Relaxed crystal structures

Mg2NiPt (Fm-3m), relaxed in r2SCAN:
{"group": "Fm-3m", "cell": {"a": 6.171}, "sites": [["Mg", "8c", 0.25, 0.25, 0.25], ["Pt", "4a", 0, 0, 0], ["Ni", "4b", 0.5, 0.5, 0.5]]}

Mg2Ni3Pt (R-3m), relaxed in r2SCAN:
{"group": "R-3m", "cell": {"a": 4.777, "c": 12.591}, "sites": [["Mg", "6c", 0, 0, 0.3782], ["Ni", "9d", 0.5, 0, 0.5], ["Pt", "3a", 0, 0, 0]]}

Mg2Ni3Pt (P63/mmc), relaxed in r2SCAN:
{"group": "P6_3/mmc", "cell": {"a": 4.792, "c": 8.297}, "sites": [["Mg", "4f", "1/3", "2/3", 0.0657], ["Ni", "6h", 0.8294, 0.6588, 0.25], ["Pt", "2a", 0, 0, 0]]}

Mg3Ni5Pt (P6322), relaxed in r2SCAN:
{"group": "P6_322", "cell": {"a": 8.29, "c": 8.131}, "sites": [["Mg", "12i", 0.6662, 0.0009, 0.1852], ["Ni", "12i", 0.5012, 0.6647, 0.9909], ["Ni", "6g", 0.1733, 0, 0], ["Ni", "2d", "1/3", "2/3", 0.75], ["Pt", "2b", 0, 0, 0.25], ["Pt", "2c", "1/3", "2/3", 0.25]]}

Mg3Ni5Pt (R-3m), relaxed in r2SCAN:
{"group": "R-3m", "cell": {"a": 4.781, "c": 36.72}, "sites": [["Mg", "6c", 0, 0, 0.3191], ["Mg", "6c", 0, 0, 0.2373], ["Mg", "6c", 0, 0, 0.4589], ["Ni", "3a", 0, 0, 0], ["Ni", "18h", 0.1711, 0.8289, 0.0523], ["Ni", "9d", 0.5, 0, 0.5], ["Pt", "6c", 0, 0, 0.1092]]}

Mg2Ni3Pt (P63/mmc), relaxed in r2SCAN:
{"group": "P6_3/mmc", "cell": {"a": 4.774, "c": 16.746}, "sites": [["Mg", "4e", 0, 0, 0.091], ["Mg", "4f", "1/3", "2/3", 0.8425], ["Ni", "6g", 0.5, 0, 0], ["Ni", "6h", 0.1616, 0.3232, 0.25], ["Pt", "4f", "1/3", "2/3", 0.1257]]}

Mg2Ni3Pt (R-3m), relaxed in r2SCAN:
{"group": "R-3m", "cell": {"a": 4.79, "c": 37.461}, "sites": [["Mg", "6c", 0, 0, 0.3184], ["Mg", "6c", 0, 0, 0.2363], ["Mg", "6c", 0, 0, 0.4594], ["Pt", "3a", 0, 0, 0], ["Ni", "18h", 0.1719, 0.8281, 0.055], ["Ni", "9d", 0.5, 0, 0.5], ["Pt", "6c", 0, 0, 0.1106]]}

Mg2Ni3Pt (Cmcm), relaxed in r2SCAN:
{"group": "Cmcm", "cell": {"a": 4.786, "b": 8.878, "c": 7.838}, "sites": [["Mg", "8f", 0, 0.335, 0.0629], ["Ni", "4a", 0, 0, 0], ["Ni", "8g", 0.2537, 0.0766, 0.25], ["Pt", "4c", 0, 0.8212, 0.25]]}
